Relaxed crystal structures

Li2SrP2 (I4/mmm), relaxed in r2SCAN:
{"group": "I4/mmm", "cell": {"a": 4.234, "c": 10.327}, "sites": [["Li", "4d", 0, 0.5, 0.25], ["Sr", "2a", 0, 0, 0], ["P", "4e", 0, 0, 0.3891]]}
